Relaxed point defects in LiInSiO4 (Pnma)

Each is one defect in a periodic cell, named by the atoms that it adds and removes. Nearby atoms may have rearranged, and its site needn't be the most stable one. Unless it was free, the lattice is the bulk crystal's, which may come from another functional.

One O vacancy (In16Li16O63Si16, charge +2), loosely relaxed in r2SCAN:
111
Lattice="0 -6.073 -9.6924 0 6.073 -9.6924 10.4929 -6.073 0" pbc="T T T"
O 1.715 -0.322 -18.058
Si 0.908 -1.579 -17.329
Li 5.301 -3.033 -16.938
Si 9.598 -4.525 -16.621
O 0.621 1.566 -16.026
O 8.842 -5.807 -15.883
O 8.813 -3.273 -15.865
O 6.232 -1.546 -15.762
O 1.016 -1.582 -15.722
O 3.534 -3.308 -15.647
O 3.616 0.193 -15.588
O 5.818 -4.566 -15.541
Si 4.328 -4.572 -14.896
In 2.889 -1.564 -14.598
Li 10.436 -6.077 -14.479
Li 10.347 -8.966 -14.394
In 7.625 -4.545 -14.439
Si 6.16 -1.541 -14.152
O 4.675 -1.55 -13.496
O 6.96 -6.308 -13.442
O 9.512 -4.558 -13.373
O 6.958 -2.798 -13.423
O 4.215 -4.557 -13.293
O 1.664 -2.8 -13.206
O 1.734 -0.271 -13.184
O 9.924 -7.556 -13.078
Si 0.927 -1.519 -12.447
In 2.326 -4.573 -12.229
In 2.364 1.534 -12.236
Li 5.215 -6.066 -12.116
Li 5.271 -3.057 -12.126
Li 5.279 0.014 -12.142
In 8.101 -7.575 -11.997
In 8.125 -1.517 -11.99
Si 9.572 -4.552 -11.763
O 0.568 -4.547 -11.08
O 0.569 1.492 -11.111
O 8.791 -9.334 -11.008
O 8.772 -5.815 -11.025
O 8.782 -3.291 -11.032
O 6.217 -7.563 -10.936
O 6.252 -1.525 -10.911
O 1.007 4.536 -10.879
O 3.503 -5.818 -10.794
O 1.02 -1.532 -10.826
O 3.595 0.296 -10.847
O 5.876 1.552 -10.784
O 3.566 2.807 -10.82
O 5.733 -4.512 -10.691
O 3.421 -3.279 -10.744
Si 4.245 -4.541 -10.053
Si 4.401 1.557 -10.13
In 2.971 -1.425 -9.888
In 2.885 -7.603 -9.819
Li 10.444 -6.094 -9.827
Li 10.291 -8.963 -9.711
Li 10.447 -3.024 -9.728
In 7.538 -4.548 -9.645
In 7.603 1.506 -9.589
Si 6.139 -7.581 -9.33
Si 6.179 -1.528 -9.305
O 4.655 -7.596 -8.671
O 4.677 -1.536 -8.678
O 6.955 -8.848 -8.611
O 6.921 -6.316 -8.59
O 9.376 -4.535 -8.568
O 6.954 -2.795 -8.562
O 6.96 -0.253 -8.579
O 9.505 -10.542 -8.532
O 4.367 1.528 -8.518
O 4.13 -4.517 -8.441
O 1.666 3.207 -8.371
O 9.923 -1.527 -8.295
O 1.929 -0.385 -8.349
O 9.99 -7.399 -8.205
In 2.555 1.55 -7.475
In 2.42 -4.764 -7.256
Li 5.252 -3.035 -7.266
Si 0.728 -0.774 -7.315
Li 5.333 0.001 -7.251
In 8.083 -7.629 -7.178
Li 5.307 -6.127 -7.206
In 8.167 -1.532 -7.167
Si 9.465 -4.647 -6.986
O 0.534 0.854 -6.677
O 8.663 -5.829 -6.166
O 9.007 -3.321 -6.145
O 6.306 -1.525 -6.094
O 3.522 -3.337 -5.969
O 1.056 -1.624 -6.016
O 3.537 0.249 -5.963
O 5.844 -4.528 -5.865
Si 4.365 -4.557 -5.202
Li 0.029 -3.034 -4.863
In 2.909 -1.541 -4.949
In 7.593 -4.561 -4.694
Li 10.342 -6.107 -4.626
Si 6.192 -1.502 -4.49
O 4.696 -1.514 -3.865
O 6.983 -2.768 -3.755
O 6.942 -6.338 -3.734
O 4.264 -4.527 -3.604
O 9.495 -4.545 -3.648
O 1.71 -2.79 -3.531
O 1.676 -0.257 -3.544
O 9.913 -7.602 -3.424
Si 0.918 -1.534 -2.793
Li 5.253 -3.007 -2.462
Si 9.575 -4.542 -2.029
O 8.786 -5.812 -1.314
Li 0.014 -0.005 -0.018

One O vacancy (In16Li16O63Si16, charge +1, atomic moments summing to 0.6 μB), loosely relaxed in r2SCAN:
111
Lattice="0 -6.073 -9.6924 0 6.073 -9.6924 10.4929 -6.073 0" pbc="T T T"
O 1.745 -0.303 -18.043
Si 0.922 -1.538 -17.326
Li 5.297 -3.038 -16.951
Si 9.591 -4.539 -16.592
O 0.587 1.494 -15.956
O 8.798 -5.81 -15.869
O 8.805 -3.271 -15.851
O 6.223 -1.538 -15.773
O 3.534 -3.284 -15.65
O 0.989 -1.615 -15.717
O 3.505 0.277 -15.674
O 5.814 -4.558 -15.547
Si 4.324 -4.55 -14.902
In 2.875 -1.487 -14.656
Li 10.477 -6.05 -14.502
Li 10.352 -8.968 -14.409
In 7.617 -4.548 -14.434
Si 6.15 -1.531 -14.165
O 4.657 -1.525 -13.529
O 6.97 -6.316 -13.436
O 9.501 -4.557 -13.358
O 6.941 -2.793 -13.431
O 4.227 -4.553 -13.301
O 1.687 -2.795 -13.211
O 1.716 -0.267 -13.188
O 9.926 -7.573 -13.082
Si 0.933 -1.53 -12.452
In 2.353 -4.561 -12.218
In 2.364 1.517 -12.224
Li 5.236 -6.076 -12.133
Li 5.249 -3.051 -12.13
Li 5.241 -0.012 -12.14
In 8.117 -7.583 -11.993
In 8.119 -1.524 -11.993
Si 9.576 -4.554 -11.752
O 0.575 -4.557 -11.095
O 0.572 1.498 -11.101
O 8.8 -9.345 -10.997
O 8.791 -5.824 -11.014
O 8.786 -3.292 -11.024
O 6.236 -7.596 -10.938
O 6.255 -1.534 -10.907
O 1.013 4.546 -10.871
O 3.545 -5.834 -10.81
O 5.805 -4.555 -10.775
O 3.525 -3.295 -10.783
O 1.012 -1.546 -10.832
O 3.561 0.238 -10.794
O 5.853 1.512 -10.772
O 3.552 2.772 -10.798
Si 4.336 -4.57 -10.082
Si 4.378 1.51 -10.108
In 2.888 -7.595 -9.8
Li 10.466 -6.108 -9.826
In 2.918 -1.532 -9.779
Li 10.362 -9.012 -9.668
Li 0.043 -6.059 -9.689
Li 10.451 -3.014 -9.707
In 7.547 -4.56 -9.637
In 7.606 1.496 -9.587
Si 6.153 -7.605 -9.333
Si 6.181 -1.531 -9.301
O 4.67 -7.634 -8.679
O 4.693 -1.535 -8.654
O 6.964 -8.868 -8.606
O 6.942 -6.34 -8.606
O 9.378 -4.524 -8.554
O 6.971 -2.796 -8.568
O 6.965 -0.257 -8.578
O 9.496 -10.554 -8.508
O 4.321 -4.58 -8.477
O 4.363 1.517 -8.495
O 1.659 3.226 -8.37
O 9.931 -1.495 -8.291
O 1.892 -0.322 -8.344
O 9.979 -7.386 -8.187
In 2.336 -4.44 -7.483
In 2.534 1.575 -7.468
Li 5.223 -6.092 -7.265
Li 5.263 -3.057 -7.274
Si 0.72 -0.765 -7.298
Li 5.316 -0.009 -7.252
In 8.08 -7.635 -7.172
In 8.172 -1.528 -7.164
Si 9.45 -4.644 -6.971
O 0.512 0.863 -6.636
O 8.637 -5.825 -6.164
O 8.982 -3.318 -6.139
O 6.311 -1.531 -6.083
O 3.57 -3.251 -5.981
O 1.048 -1.608 -5.994
O 3.525 0.27 -5.957
O 5.814 -4.561 -5.858
Si 4.304 -4.547 -5.248
Li 0.053 -3.057 -4.867
In 2.916 -1.526 -4.941
In 7.563 -4.564 -4.702
Li 10.345 -6.097 -4.617
Si 6.194 -1.509 -4.479
O 4.703 -1.506 -3.842
O 6.939 -6.342 -3.73
O 6.979 -2.778 -3.745
O 4.221 -4.548 -3.637
O 9.481 -4.547 -3.65
O 1.716 -2.784 -3.515
O 1.682 -0.25 -3.533
O 9.916 -7.595 -3.412
Si 0.923 -1.529 -2.784
Li 5.239 -3.033 -2.455
Si 9.577 -4.548 -2.032
O 8.786 -5.817 -1.315

One Li vacancy (In16Li15O64Si16, charge -1), relaxed in r2SCAN:
111
Lattice="0 -6.073 -9.6924 0 6.073 -9.6924 10.4929 -6.073 0" pbc="T T T"
O 1.785 -0.286 -18.01
Si 0.908 -1.51 -17.347
Li 5.243 -3.037 -16.977
Si 9.558 -4.52 -16.565
O 0.566 1.529 -15.943
O 8.777 -5.798 -15.842
O 8.802 -3.255 -15.78
O 6.254 -1.531 -15.764
O 3.546 -3.286 -15.666
O 1 -1.523 -15.728
O 3.555 0.257 -15.656
O 5.822 -4.555 -15.552
Si 4.324 -4.553 -14.93
In 2.88 -1.509 -14.675
Li 0 -0.001 -14.549
In 7.6 -4.551 -14.408
Si 6.158 -1.523 -14.158
O 4.662 -1.52 -13.532
O 6.949 -6.326 -13.414
O 6.936 -2.786 -13.407
O 4.231 -4.558 -13.324
O 9.475 -4.566 -13.331
O 1.722 -2.77 -13.247
O 1.706 -0.239 -13.238
O 9.926 -7.587 -13.132
Si 0.93 -1.514 -12.502
In 2.353 -4.56 -12.244
In 2.356 1.532 -12.23
Li 5.244 -6.082 -12.107
Li 5.246 -3.027 -12.111
Li 5.26 0.009 -12.112
In 8.147 -7.603 -11.99
In 8.151 -1.508 -11.99
Si 9.573 -4.562 -11.727
O 0.593 -4.475 -11.166
O 0.573 1.497 -11.103
O 8.802 -9.352 -11.003
O 8.785 -5.827 -10.993
O 8.786 -3.292 -11.001
O 6.258 -7.59 -10.921
O 1.025 -1.501 -10.898
O 6.256 -1.523 -10.913
O 1.071 4.425 -10.937
O 3.553 -5.82 -10.821
O 3.559 -3.28 -10.82
O 3.555 0.255 -10.815
O 3.557 2.79 -10.813
O 5.827 -4.556 -10.712
O 5.83 1.521 -10.7
Si 4.329 -4.553 -10.083
Si 4.335 1.525 -10.076
In 2.855 -7.574 -9.803
In 2.888 -1.516 -9.82
Li 10.491 -6.073 -9.695
Li 0.011 -3.139 -9.689
Li 10.483 -2.934 -9.705
In 7.603 -4.556 -9.57
In 7.639 1.502 -9.586
Si 6.159 -7.596 -9.315
Si 6.163 -1.519 -9.308
O 4.663 -7.595 -8.69
O 4.666 -1.516 -8.679
O 6.936 -8.862 -8.578
O 6.937 -6.326 -8.576
O 6.933 -2.791 -8.571
O 6.94 -0.253 -8.57
O 9.423 -10.497 -8.453
O 9.467 -4.569 -8.493
O 4.238 -4.547 -8.478
O 4.236 1.518 -8.47
O 1.703 -2.782 -8.391
O 1.709 -0.246 -8.398
O 1.69 3.279 -8.386
O 9.918 -7.564 -8.288
O 9.9 -1.595 -8.226
Si 0.919 -1.51 -7.665
In 2.341 -4.564 -7.401
In 2.346 1.529 -7.4
Li 5.232 -6.08 -7.279
Li 5.248 -3.044 -7.279
Li 5.25 0.009 -7.284
In 8.137 -7.605 -7.162
In 8.141 -1.511 -7.148
Si 9.561 -4.558 -6.888
O 0.566 1.515 -6.259
O 8.785 -5.833 -6.153
O 8.771 -3.301 -6.145
O 1.017 -1.507 -6.06
O 6.263 -1.514 -6.067
O 3.557 -3.285 -5.985
O 3.544 0.254 -5.977
O 5.83 -4.552 -5.858
Si 4.333 -4.549 -5.233
In 2.891 -1.52 -4.985
Li 10.49 -6.07 -4.842
Li -0.001 -3.037 -4.849
Li 0 3.036 -4.85
In 7.612 -4.561 -4.717
Si 6.169 -1.518 -4.462
O 4.67 -1.515 -3.84
O 6.937 -6.329 -3.735
O 9.49 -4.55 -3.663
O 6.946 -2.786 -3.725
O 4.239 -4.54 -3.627
O 1.691 -2.816 -3.611
O 1.715 -0.274 -3.549
O 9.926 -7.601 -3.447
Si 0.934 -1.552 -2.826
Li 5.25 -3.035 -2.414
Si 9.585 -4.561 -2.045
O 8.71 -5.786 -1.381

One Si vacancy (In16Li16O64Si15, charge -4), loosely relaxed in r2SCAN:
111
Lattice="0 -6.073 -9.6924 0 6.073 -9.6924 10.4929 -6.073 0" pbc="T T T"
O 1.765 -0.224 -18.021
Si 0.942 -1.485 -17.35
Li 5.211 -2.729 -16.74
Si 9.572 -4.54 -16.565
O 0.573 1.497 -15.938
O 8.775 -5.808 -15.836
O 8.786 -3.27 -15.839
O 6.058 -1.241 -15.766
O 3.523 -3.306 -15.69
O 0.952 -1.545 -15.743
O 3.749 0.006 -15.681
O 5.816 -4.582 -15.569
Si 4.325 -4.551 -14.949
In 2.837 -1.566 -14.671
Li 10.475 -6.033 -14.51
In 7.594 -4.493 -14.372
O 4.562 -1.287 -13.572
O 6.965 -6.326 -13.421
O 9.587 -4.574 -13.366
O 4.197 -4.51 -13.345
O 1.612 -0.282 -13.268
O 1.654 -2.824 -13.216
O 9.885 -7.639 -13.13
O 6.982 -3.055 -13.145
Li 5.252 -2.81 -12.529
Si 0.886 -1.539 -12.494
In 2.54 1.438 -12.422
In 7.932 -1.497 -12.268
In 2.347 -4.575 -12.22
Li 5.282 -6.019 -12.141
In 8.142 -7.567 -11.976
Li 5.265 -0.095 -12.028
Si 9.679 -4.511 -11.76
O 0.699 1.52 -11.174
O 0.551 -4.606 -11.079
O 8.788 -9.379 -10.991
O 8.873 -5.792 -11.026
O 8.913 -3.25 -11.002
O 6.319 -7.59 -10.911
O 0.979 -1.544 -10.891
O 6.226 -1.484 -10.896
O 1.039 4.576 -10.905
O 3.548 -5.823 -10.839
O 3.511 -3.299 -10.793
O 3.543 2.769 -10.843
O 5.828 -4.605 -10.707
O 3.492 0.21 -10.748
O 5.797 1.496 -10.649
Si 4.34 -4.555 -10.086
Si 4.28 1.498 -10.077
In 2.912 -7.596 -9.824
Li 0.022 3.093 -9.754
In 7.647 -4.503 -9.663
In 2.848 -1.57 -9.724
Li 0.001 0 -9.694
Li 10.473 -9.166 -9.634
In 7.582 1.523 -9.563
Si 6.214 -7.571 -9.311
Si 6.155 -1.518 -9.302
O 4.698 -7.569 -8.739
O 4.667 -1.468 -8.682
O 7.003 -6.283 -8.639
O 6.985 -2.773 -8.596
O 9.455 -10.648 -8.482
O 6.951 -8.841 -8.543
O 4.269 -4.588 -8.492
O 9.515 -4.53 -8.496
O 6.947 -0.25 -8.547
O 4.175 1.517 -8.476
O 1.582 -2.823 -8.384
O 1.622 -0.281 -8.361
O 1.706 3.306 -8.396
O 9.943 -1.468 -8.308
O 9.796 -7.592 -8.213
Si 0.816 -1.562 -7.627
Li 5.231 -5.978 -7.36
In 2.353 1.494 -7.412
In 8.148 -1.497 -7.167
Li 5.213 -0.054 -7.246
In 2.565 -4.579 -7.117
In 7.954 -7.51 -6.965
Si 9.609 -4.535 -6.894
Li 5.24 -3.261 -6.864
O 0.61 1.565 -6.257
O 8.84 -3.25 -6.17
O 3.512 -3.016 -6.244
O 8.882 -5.792 -6.119
O 6.298 -1.563 -6.042
O 0.907 -1.5 -6.021
O 3.53 0.253 -5.967
O 5.935 -4.783 -5.819
In 2.9 -1.579 -5.016
Li 0.02 -0.04 -4.878
Si 5.257 -6.074 -4.847
Li 0.001 -3.037 -4.847
Li 0.002 3.036 -4.848
In 7.655 -4.509 -4.716
Si 6.169 -1.522 -4.438
O 4.679 -1.491 -3.818
O 6.749 -6.082 -3.706
O 6.971 -2.767 -3.697
O 4.435 -4.834 -3.62
O 9.541 -4.528 -3.644
O 1.719 -0.265 -3.551
O 1.707 -2.802 -3.549
O 9.921 -7.57 -3.449
Si 0.923 -1.532 -2.823
Li 5.282 -3.346 -2.649
Si 9.552 -4.588 -2.037
O 8.728 -5.849 -1.367
Li 0.001 0 -0.001

One Si vacancy (In16Li16O64Si15, charge -3, atomic moments summing to 0.9 μB), loosely relaxed in r2SCAN:
111
Lattice="0 -6.073 -9.6924 0 6.073 -9.6924 10.4929 -6.073 0" pbc="T T T"
O 1.763 -0.223 -18.016
Si 0.932 -1.484 -17.354
Li 5.19 -2.771 -16.792
Si 9.567 -4.536 -16.563
O 0.566 1.503 -15.931
O 8.767 -5.8 -15.834
O 8.781 -3.261 -15.839
O 3.529 -3.294 -15.691
O 0.933 -1.544 -15.745
O 3.758 -0.006 -15.683
O 5.818 -4.558 -15.577
Si 4.33 -4.543 -14.948
In 2.812 -1.562 -14.695
Li 10.459 -6.035 -14.511
In 7.589 -4.497 -14.364
O 4.576 -1.276 -13.573
O 6.957 -6.333 -13.419
O 9.575 -4.577 -13.358
O 4.431 1.157 -13.354
O 4.203 -4.503 -13.344
O 1.633 -0.274 -13.266
O 6.964 -3.021 -13.182
O 1.67 -2.813 -13.223
O 9.894 -7.63 -13.13
Si 0.894 -1.535 -12.495
Li 5.271 -2.87 -12.437
In 2.484 1.451 -12.381
In 7.953 -1.508 -12.265
In 2.349 -4.578 -12.226
Li 5.281 -6.044 -12.126
In 8.146 -7.568 -11.978
Li 5.359 -0.094 -11.967
Si 9.656 -4.515 -11.752
O 0.674 1.519 -11.155
O 0.559 -4.603 -11.076
O 8.79 -9.379 -10.994
O 8.856 -5.796 -11.016
O 8.891 -3.25 -11.003
O 6.318 -7.599 -10.904
O 0.991 -1.538 -10.893
O 6.234 -1.492 -10.892
O 3.55 2.768 -10.868
O 1.038 4.568 -10.906
O 3.549 -5.824 -10.837
O 3.525 -3.293 -10.807
O 3.51 0.219 -10.783
O 5.829 -4.605 -10.706
O 5.805 1.504 -10.66
Si 4.337 -4.552 -10.089
Si 4.287 1.503 -10.086
In 2.901 -7.593 -9.825
Li 10.492 -6.074 -9.693
In 2.854 -1.567 -9.737
Li 0.007 3.096 -9.749
Li 10.486 -9.169 -9.637
In 7.639 -4.505 -9.649
In 7.594 1.521 -9.563
Si 6.208 -7.577 -9.305
Si 6.156 -1.52 -9.296
O 4.69 -7.578 -8.732
O 4.664 -1.467 -8.681
O 6.985 -6.291 -8.61
O 6.971 -2.778 -8.581
O 9.456 -10.641 -8.481
O 6.945 -8.842 -8.524
O 4.262 -4.579 -8.493
O 9.505 -4.534 -8.496
O 6.944 -0.247 -8.55
O 4.175 1.525 -8.487
O 1.604 -2.822 -8.382
O 1.636 -0.277 -8.371
O 1.704 3.307 -8.395
O 9.934 -1.469 -8.312
O 9.817 -7.592 -8.23
Si 0.836 -1.558 -7.635
Li 5.154 -5.979 -7.419
In 2.349 1.496 -7.41
Li 5.214 -0.027 -7.261
In 8.145 -1.493 -7.162
In 2.544 -4.569 -7.121
In 8 -7.522 -7
Si 9.602 -4.537 -6.895
Li 5.218 -3.208 -6.929
O 0.602 1.558 -6.258
O 8.829 -3.257 -6.166
O 3.522 -3.058 -6.193
O 8.864 -5.796 -6.123
O 6.06 -7.256 -6.043
O 6.291 -1.569 -6.042
O 0.918 -1.495 -6.029
O 3.537 0.261 -5.969
O 5.924 -4.783 -5.808
In 2.902 -1.571 -5.024
Si 5.269 -6.084 -4.862
Li 0.033 -0.037 -4.877
Li 0.001 -3.037 -4.848
Li 0.003 3.037 -4.849
In 7.683 -4.506 -4.696
Si 6.165 -1.529 -4.438
O 4.675 -1.518 -3.81
O 6.747 -6.074 -3.716
O 6.965 -2.777 -3.695
O 9.561 -4.527 -3.644
O 1.726 -0.272 -3.553
O 9.928 -7.576 -3.456
O 1.712 -2.812 -3.547
Si 0.927 -1.536 -2.824
Li 5.308 -3.3 -2.591
Si 9.561 -4.587 -2.035
O 8.731 -5.85 -1.374
Li 0.001 0 -0.002

One In vacancy (In15Li16O64Si16, charge -3), loosely relaxed in r2SCAN:
111
Lattice="0 -6.073 -9.6924 0 6.073 -9.6924 10.4929 -6.073 0" pbc="T T T"
O 1.702 -0.322 -18.134
Si 0.931 -1.504 -17.356
Li 5.23 -3.024 -16.96
Si 9.621 -4.556 -16.549
O 8.743 -5.821 -15.859
O 8.745 -3.289 -15.858
O 0.518 1.516 -15.816
O 3.53 -3.288 -15.661
O 0.993 -1.579 -15.74
O 6.264 -1.557 -15.75
O 3.666 0.166 -15.623
O 5.806 -4.554 -15.548
Si 4.308 -4.554 -14.931
In 2.888 -1.468 -14.699
Li 0.096 0.066 -14.614
In 7.617 -4.555 -14.442
Si 6.154 -1.531 -14.15
O 4.671 -1.576 -13.497
O 6.962 -6.32 -13.415
O 6.964 -2.788 -13.417
O 4.219 -4.555 -13.33
O 9.448 -4.556 -13.301
O 1.712 -2.792 -13.237
O 1.683 -0.251 -13.239
O 9.91 -7.62 -13.132
Si 0.918 -1.528 -12.512
In 2.375 -4.555 -12.204
In 2.355 1.517 -12.248
Li 5.245 -6.061 -12.148
Li 5.244 -3.049 -12.148
Li 5.203 0 -12.142
In 8.137 -7.584 -11.993
In 8.136 -1.526 -11.992
Si 9.563 -4.555 -11.704
O 0.565 -4.556 -11.114
O 0.573 1.518 -11.096
O 8.773 -9.364 -10.999
O 8.791 -5.827 -10.97
O 8.791 -3.283 -10.971
O 6.263 -7.615 -10.913
O 5.883 -4.555 -10.913
O 1.006 -1.513 -10.913
O 6.262 -1.497 -10.913
O 1.008 4.549 -10.913
O 3.602 -5.818 -10.826
O 3.6 -3.294 -10.824
O 3.527 0.242 -10.791
O 3.526 2.792 -10.792
O 5.808 1.518 -10.694
Si 4.438 -4.556 -10.109
Si 4.309 1.518 -10.065
In 2.867 -7.54 -9.763
In 2.864 -1.573 -9.762
Li 10.475 -6.098 -9.659
Li 10.475 -3.014 -9.659
Li 0.128 -5.976 -9.577
In 7.521 -4.556 -9.566
Li 0.127 -3.137 -9.575
In 7.619 1.517 -9.555
Si 6.17 -7.617 -9.307
Si 6.169 -1.495 -9.307
O 4.681 -7.632 -8.68
O 4.68 -1.481 -8.68
O 6.934 -8.889 -8.566
O 6.995 -6.371 -8.606
O 4.673 -4.557 -8.563
O 6.996 -2.74 -8.605
O 6.932 -0.222 -8.566
O 9.485 -10.628 -8.477
O 9.423 -4.555 -8.475
O 4.228 1.518 -8.459
O 1.701 -2.717 -8.441
O 1.655 -0.194 -8.386
O 1.655 3.229 -8.387
O 9.901 -7.573 -8.264
O 9.901 -1.537 -8.265
Si 0.931 -1.535 -7.663
In 2.326 1.518 -7.381
Li 5.05 -5.995 -7.339
Li 5.044 -3.118 -7.343
Li 5.232 -0.015 -7.266
In 8.132 -7.599 -7.144
In 8.132 -1.513 -7.143
Si 9.54 -4.555 -6.874
O 0.538 1.517 -6.234
O 8.767 -5.823 -6.132
O 8.768 -3.287 -6.132
O 6.265 -1.478 -6.056
O 0.993 -1.46 -6.047
O 3.532 0.251 -5.969
O 3.662 -3.205 -5.931
O 5.834 -4.553 -5.847
Si 4.284 -4.555 -5.289
In 2.889 -1.57 -5.008
Li 0.099 -3.103 -4.925
Li 0.01 -0.019 -4.886
Li 0.01 3.055 -4.887
In 7.561 -4.555 -4.727
Si 6.155 -1.506 -4.457
O 4.672 -1.463 -3.805
O 6.928 -6.334 -3.715
O 6.93 -2.776 -3.715
O 4.206 -4.555 -3.641
O 9.447 -4.555 -3.642
O 1.681 -2.787 -3.547
O 1.712 -0.246 -3.545
O 9.91 -7.562 -3.439
Si 0.917 -1.509 -2.819
Li 5.204 -3.037 -2.451
Si 9.558 -4.555 -2.039
O 8.771 -5.818 -1.308

One In vacancy (In15Li16O64Si16, charge -2, atomic moments summing to 0.9 μB), loosely relaxed in r2SCAN:
111
Lattice="0 -6.073 -9.6924 0 6.073 -9.6924 10.4929 -6.073 0" pbc="T T T"
O 1.688 -0.307 -18.109
Si 0.922 -1.509 -17.341
Li 5.238 -3.026 -16.96
Si 9.581 -4.556 -16.587
O 8.766 -5.821 -15.859
O 8.768 -3.289 -15.858
O 0.516 1.517 -15.851
O 6.27 -1.558 -15.755
O 3.539 -3.288 -15.658
O 0.989 -1.562 -15.726
O 3.65 0.173 -15.623
O 5.816 -4.556 -15.547
Si 4.318 -4.556 -14.925
In 2.889 -1.489 -14.681
Li 0.077 0.007 -14.59
In 7.613 -4.555 -14.429
Si 6.162 -1.53 -14.155
O 4.676 -1.564 -13.506
O 6.966 -6.322 -13.418
O 6.966 -2.788 -13.418
O 4.229 -4.555 -13.323
O 9.475 -4.555 -13.327
O 1.713 -2.792 -13.23
O 1.685 -0.252 -13.236
O 9.916 -7.615 -13.13
Si 0.92 -1.528 -12.501
In 2.376 -4.555 -12.207
In 2.356 1.517 -12.236
Li 5.248 -6.063 -12.142
Li 5.247 -3.047 -12.142
Li 5.215 -0.004 -12.129
In 8.139 -7.589 -11.996
In 8.139 -1.522 -11.995
Si 9.572 -4.555 -11.723
O 0.568 -4.556 -11.11
O 0.575 1.517 -11.099
O 8.776 -9.365 -11.002
O 8.791 -5.825 -10.993
O 8.792 -3.286 -10.993
O 6.261 -7.617 -10.919
O 5.873 -4.555 -10.874
O 1.008 -1.516 -10.9
O 6.261 -1.494 -10.919
O 1.008 4.55 -10.901
O 3.591 -5.82 -10.819
O 3.591 -3.291 -10.819
O 3.523 0.242 -10.786
O 3.523 2.793 -10.786
O 5.8 1.518 -10.705
Si 4.417 -4.555 -10.102
Si 4.306 1.518 -10.062
In 2.868 -7.542 -9.76
In 2.868 -1.57 -9.761
Li 10.477 -6.092 -9.667
Li 10.478 -3.019 -9.667
Li 0.113 -5.983 -9.604
In 7.55 -4.555 -9.579
Li 0.112 -3.129 -9.604
In 7.602 1.518 -9.579
Si 6.17 -7.612 -9.312
Si 6.169 -1.498 -9.313
O 4.681 -7.621 -8.678
O 4.681 -1.489 -8.678
O 6.941 -8.884 -8.572
O 6.985 -6.358 -8.61
O 6.986 -2.752 -8.61
O 6.941 -0.227 -8.572
O 9.485 -10.628 -8.5
O 4.599 -4.555 -8.542
O 9.44 -4.556 -8.484
O 4.234 1.519 -8.455
O 1.689 -2.733 -8.416
O 1.667 -0.212 -8.376
O 1.666 3.245 -8.377
O 9.899 -7.574 -8.262
O 9.899 -1.538 -8.262
Si 0.922 -1.53 -7.649
Li 5.024 -6.015 -7.37
Li 5.023 -3.095 -7.371
In 2.338 1.518 -7.377
Li 5.24 -0.011 -7.267
In 8.125 -7.584 -7.152
In 8.125 -1.527 -7.151
Si 9.549 -4.556 -6.88
O 0.547 1.517 -6.241
O 8.771 -5.822 -6.138
O 8.772 -3.289 -6.138
O 6.271 -1.481 -6.062
O 0.989 -1.477 -6.034
O 3.539 0.25 -5.966
O 3.651 -3.209 -5.931
O 5.825 -4.556 -5.836
Si 4.282 -4.554 -5.275
In 2.889 -1.548 -4.988
Li 0.078 -3.045 -4.899
Li 0.007 -0.01 -4.871
Li 0.007 3.045 -4.871
In 7.577 -4.555 -4.729
Si 6.163 -1.508 -4.462
O 4.677 -1.473 -3.814
O 6.937 -6.332 -3.724
O 6.938 -2.78 -3.723
O 4.201 -4.555 -3.638
O 9.462 -4.555 -3.646
O 1.685 -2.787 -3.543
O 1.714 -0.247 -3.537
O 9.916 -7.568 -3.438
Si 0.921 -1.51 -2.809
Li 5.214 -3.032 -2.436
Si 9.565 -4.555 -2.042
O 8.774 -5.817 -1.311
